Relaxed structures: Fddd Sc2Se3(001) on I4/mmm Ca4As2O(001)

3 cells of Sc2Se3(001) on 6 of Ca4As2O(001), with [110] along [1-10]; the film is strained by +2.2% and −3.6% in the plane and +0.4% along its normal. The learned potential PET-MAD placed the film on the substrate, for up to three pairs of terminations. DFT then relaxed up to 6 Å on each side of the interface, with the rest of the substrate held and the rest of the film rigid, and the same atoms of each slab alone.

The interface (36 As, 72 Ca, 18 O, 48 Sc and 72 Se atoms), relaxed in r2SCAN+rVV10:
246
Lattice="4.5304 4.5304 0 -13.591 13.591 0 0 0 57.6" pbc="T T F"
Ca 0.002 0.004 6.737
Ca -4.529 4.535 6.737
Ca 0.002 4.535 6.737
Ca -9.059 9.065 6.737
Ca -4.529 9.065 6.737
Ca -9.059 13.595 6.737
As 2.263 2.263 7.143
As -2.267 6.793 7.143
As 2.263 6.793 7.143
As -6.798 11.324 7.143
As -2.267 11.324 7.143
As -6.798 15.854 7.143
O -0.001 4.529 9.208
O 4.53 4.529 9.208
O -4.531 9.06 9.208
O -0.001 9.06 9.208
O -9.061 13.59 9.208
O -4.531 13.59 9.208
Ca -0.003 2.265 9.258
Ca -2.268 4.53 9.255
Ca 2.263 4.53 9.255
Ca -4.533 6.796 9.258
Ca -0.003 6.795 9.258
Ca -6.798 9.061 9.255
Ca -2.268 9.061 9.255
Ca -9.063 11.326 9.258
Ca -4.533 11.326 9.258
Ca -11.329 13.591 9.255
Ca -6.798 13.591 9.255
Ca -9.063 15.856 9.258
As -2.265 2.265 11.356
As 2.265 2.265 11.356
As -6.796 6.796 11.356
As -2.265 6.795 11.356
As -11.326 11.326 11.356
As -6.795 11.326 11.356
Ca 0 0 11.885
Ca -4.53 4.53 11.885
Ca 0 4.53 11.885
Ca -9.061 9.061 11.885
Ca -4.53 9.061 11.885
Ca -9.061 13.591 11.885
Ca -2.265 2.265 14.301
Ca 2.265 2.265 14.301
Ca -6.795 6.795 14.301
Ca -2.265 6.795 14.301
Ca -11.326 11.326 14.301
Ca -6.795 11.326 14.301
As 0 0 14.83
As -4.53 4.53 14.83
As 0 4.53 14.83
As -9.061 9.061 14.83
As -4.53 9.061 14.83
As -9.061 13.591 14.83
O -2.265 2.265 16.932
Ca 0 2.265 16.932
O 2.265 2.265 16.932
Ca -2.265 4.53 16.932
Ca 2.265 4.53 16.932
O -6.795 6.795 16.932
Ca -4.53 6.796 16.932
O -2.265 6.795 16.932
Ca 0 6.795 16.932
Ca -6.795 9.061 16.932
Ca -2.265 9.061 16.932
O -11.326 11.326 16.932
Ca -9.061 11.326 16.932
O -6.795 11.326 16.932
Ca -4.53 11.326 16.932
Ca -11.326 13.591 16.932
Ca -6.795 13.591 16.932
Ca -9.061 15.856 16.932
As 0 0 19.035
As -4.53 4.53 19.035
As 0 4.53 19.035
As -9.061 9.061 19.035
As -4.53 9.061 19.035
As -9.061 13.591 19.035
Ca -2.265 2.265 19.564
Ca 2.265 2.265 19.564
Ca -6.795 6.795 19.564
Ca -2.265 6.795 19.564
Ca -11.326 11.326 19.564
Ca -6.795 11.326 19.564
Ca 0 0 21.98
Ca -4.53 4.53 21.98
Ca 0 4.53 21.98
Ca -9.061 9.061 21.98
Ca -4.53 9.061 21.98
Ca -9.061 13.591 21.98
As -2.265 2.265 22.509
As 2.265 2.265 22.509
As -6.795 6.795 22.509
As -2.265 6.795 22.509
As -11.326 11.326 22.509
As -6.795 11.326 22.509
O -4.509 9.098 24.431
Ca -2.292 4.516 24.534
Ca -4.526 6.824 24.51
Ca -0.031 6.763 24.522
Ca -2.28 9.068 24.482
O -0.023 9.055 24.495
O -0.037 4.49 24.582
Ca -6.721 9.098 24.617
Ca -9.1 11.357 24.597
Ca -9.007 15.827 24.627
Ca -0.114 2.232 24.73
Ca 2.201 4.492 24.671
O -8.993 9.114 24.743
Ca -4.42 11.352 24.683
Ca -6.748 13.574 24.748
O 4.478 4.481 24.809
Ca -11.349 13.607 24.763
O -9.046 13.59 24.797
As -2.315 6.792 26.524
As -6.654 6.794 26.593
As 2.069 6.838 26.66
As -11.288 11.316 26.723
Ca -0.121 9.048 26.88
As 2.047 2.22 26.956
As -6.475 11.362 26.958
Ca -8.796 9.259 27.246
Ca -0.233 4.682 27.269
Ca -9.224 17.888 27.311
Ca -4.277 8.907 27.369
Ca -9.014 13.577 27.403
Se -0.809 1.242 29.747
Se -2.228 8.754 29.691
Sc -6.098 11.905 29.687
Se -3.458 12.421 29.707
Sc -11.78 15.339 29.692
Se -1.778 4.942 29.806
Se -8.723 11.715 29.795
Se -9.149 15.536 29.767
Sc -4.266 4.549 30.24
Se -11.514 13.368 31.549
Se -6.304 13.875 31.547
Se 1.376 3.512 31.601
Sc -8.257 9.794 31.594
Se -5.571 10.134 31.557
Sc -2.921 10.623 31.587
Sc -8.91 13.629 31.649
Sc -9.553 17.444 31.599
Sc -1.231 3.042 31.658
Sc -2.064 6.856 31.682
Se -4.73 6.528 31.756
Se 0.6 7.138 31.811
Se -0.9 1.16 33.539
Se -7.824 7.957 33.51
Se -2.459 8.726 33.544
Se -8.535 11.67 33.533
Sc -5.923 12.086 33.548
Se -9.251 15.573 33.538
Se -1.713 4.978 33.567
Sc -11.861 15.156 33.558
Sc -4.349 4.578 33.682
Se 1.312 3.401 35.505
Se -4.728 6.422 35.505
Sc -2.093 6.836 35.482
Se 0.539 7.246 35.507
Sc -8.134 9.856 35.482
Se -5.501 10.266 35.507
Se -11.542 13.286 35.507
Se -6.238 13.972 35.505
Sc -9.644 17.406 35.482
Se -0.94 1.145 37.407
Sc -4.358 4.571 37.424
Se -1.737 4.976 37.407
Sc 0.926 5.323 37.373
Se -7.778 7.996 37.407
Sc -5.114 8.343 37.373
Se -2.45 8.695 37.407
Sc -11.155 11.363 37.373
Se -8.491 11.715 37.407
Sc -5.868 12.122 37.424
Sc -11.909 15.142 37.424
Se -9.288 15.546 37.407
Se 1.285 3.46 39.289
Se -4.756 6.481 39.289
Sc -2.093 6.836 39.342
Se 0.567 7.188 39.292
Sc -8.134 9.856 39.342
Se -5.474 10.209 39.292
Se -11.514 13.229 39.292
Se -6.266 14.031 39.289
Sc -9.644 17.407 39.342
Sc 0.926 5.325 41.235
Sc -5.114 8.345 41.235
Sc -11.155 11.366 41.235
Se -0.943 1.148 41.288
Se -1.736 4.973 41.288
Se -7.777 7.994 41.288
Se -2.453 8.699 41.288
Se -8.493 11.719 41.288
Se -9.287 15.544 41.288
Sc -1.338 3.062 43.154
Se 1.282 3.466 43.169
Se -4.758 6.486 43.169
Sc -2.095 6.833 43.207
Se 0.57 7.184 43.171
Sc -8.135 9.854 43.207
Se -5.47 10.205 43.171
Sc -2.849 10.613 43.154
Se -11.511 13.225 43.171
Sc -8.889 13.633 43.154
Se -6.268 14.037 43.169
Sc -9.645 17.404 43.207
Se -0.97 1.206 45.07
Se -1.708 4.914 45.075
Sc 0.926 5.324 45.096
Se -7.749 7.934 45.075
Sc -5.114 8.345 45.096
Se -2.48 8.756 45.07
Sc -11.154 11.365 45.096
Se -8.521 11.776 45.07
Se -9.259 15.485 45.075
Sc -1.341 3.059 46.953
Se 1.283 3.458 47.05
Se -4.758 6.479 47.05
Se 0.568 7.188 47.045
Se -5.472 10.208 47.045
Sc -2.852 10.61 46.953
Se -11.513 13.228 47.045
Sc -8.892 13.63 46.953
Se -6.268 14.029 47.05
Se -0.964 1.127 48.863
Se -1.72 4.997 48.86
Se -7.761 8.017 48.86
Se -2.474 8.677 48.863
Se -8.515 11.698 48.863
Se -9.271 15.568 48.86
Sc -4.364 4.573 49.019
Sc 0.924 5.328 49
Sc -5.116 8.348 49
Sc -11.157 11.368 49
Sc -5.874 12.123 49.019
Sc -11.915 15.143 49.019
Sc -1.344 3.063 50.51
Sc -2.854 10.614 50.51
Sc -8.895 13.634 50.51
Se 1.169 3.412 50.879
Se -4.871 6.432 50.879
Se 0.672 7.235 50.877
Se -5.369 10.255 50.877
Se -11.409 13.276 50.877
Se -6.381 13.983 50.879

The strained slab of Fddd Sc2Se3(001) alone (48 Sc and 72 Se atoms), relaxed in r2SCAN+rVV10:
120
Lattice="4.5304 4.5304 0 -13.591 13.591 0 0 0 34.56" pbc="T T F"
Se -0.839 1.197 6.691
Se -1.849 4.918 6.691
Se -7.889 7.939 6.69
Se -2.349 8.747 6.691
Se -8.39 11.767 6.691
Se -9.399 15.49 6.69
Sc -4.364 4.568 7.028
Sc -5.874 12.119 7.027
Sc -11.915 15.14 7.027
Sc -2.854 10.61 8.55
Sc -8.895 13.63 8.549
Sc -1.344 3.059 8.551
Sc -2.098 6.833 8.571
Sc -8.139 9.854 8.571
Sc -9.649 17.405 8.571
Se 1.3 3.466 8.693
Se -4.74 6.486 8.692
Se 0.543 7.178 8.691
Se -5.497 10.198 8.691
Se -11.538 13.219 8.691
Se -6.25 14.037 8.692
Se -0.947 1.138 10.515
Se -1.736 4.976 10.515
Se -7.777 7.997 10.514
Se -2.458 8.688 10.515
Se -8.498 11.709 10.515
Se -9.287 15.547 10.514
Sc -4.362 4.567 10.612
Sc -5.872 12.117 10.612
Sc -11.912 15.137 10.612
Se 1.311 3.4 12.494
Se -4.729 6.42 12.494
Sc -2.095 6.834 12.471
Se 0.538 7.244 12.497
Sc -8.135 9.854 12.471
Se -5.502 10.264 12.497
Se -11.543 13.285 12.497
Se -6.239 13.971 12.494
Sc -9.645 17.405 12.471
Se -0.941 1.143 14.397
Sc -4.359 4.57 14.414
Se -1.739 4.974 14.397
Sc 0.925 5.321 14.363
Se -7.779 7.994 14.397
Sc -5.115 8.341 14.363
Se -2.451 8.694 14.397
Sc -11.156 11.362 14.363
Se -8.492 11.714 14.397
Sc -5.869 12.12 14.414
Sc -11.91 15.141 14.414
Se -9.289 15.545 14.397
Se 1.283 3.459 16.279
Se -4.757 6.479 16.279
Sc -2.095 6.834 16.331
Se 0.565 7.187 16.282
Sc -8.135 9.855 16.331
Se -5.475 10.207 16.282
Se -11.516 13.227 16.282
Se -6.267 14.03 16.279
Sc -9.645 17.405 16.331
Sc 0.925 5.324 18.225
Sc -5.115 8.344 18.225
Sc -11.156 11.364 18.225
Se -0.944 1.147 18.277
Se -1.737 4.972 18.278
Se -7.778 7.992 18.278
Se -2.454 8.697 18.277
Se -8.495 11.718 18.277
Se -9.288 15.543 18.278
Sc -1.34 3.061 20.143
Sc -2.85 10.611 20.143
Sc -8.89 13.632 20.143
Se 1.281 3.465 20.159
Se -4.759 6.485 20.159
Sc -2.096 6.832 20.197
Se 0.569 7.183 20.16
Sc -8.136 9.852 20.197
Se -5.471 10.203 20.16
Se -11.512 13.223 20.16
Se -6.27 14.035 20.159
Sc -9.646 17.403 20.197
Se -0.972 1.204 22.06
Se -1.71 4.913 22.065
Sc 0.925 5.323 22.086
Se -7.75 7.933 22.065
Sc -5.115 8.343 22.086
Se -2.482 8.755 22.06
Sc -11.156 11.364 22.086
Se -8.522 11.775 22.06
Se -9.26 15.483 22.065
Sc -1.343 3.058 23.943
Sc -2.853 10.608 23.943
Sc -8.893 13.629 23.943
Se 1.281 3.457 24.039
Se -4.759 6.477 24.039
Se 0.567 7.186 24.035
Se -5.473 10.206 24.035
Se -11.514 13.227 24.035
Se -6.269 14.028 24.039
Se -1.722 4.995 25.849
Se -7.762 8.015 25.849
Se -9.272 15.566 25.849
Se -0.965 1.125 25.852
Se -2.476 8.676 25.852
Se -8.516 11.696 25.852
Sc -4.366 4.571 26.009
Sc 0.923 5.326 25.99
Sc -5.118 8.346 25.99
Sc -11.158 11.367 25.99
Sc -5.876 12.122 26.009
Sc -11.916 15.142 26.009
Sc -1.345 3.062 27.499
Sc -2.856 10.613 27.499
Sc -8.896 13.633 27.499
Se 1.168 3.41 27.869
Se -4.872 6.431 27.869
Se 0.671 7.234 27.867
Se -5.37 10.254 27.867
Se -11.41 13.274 27.867
Se -6.383 13.981 27.869
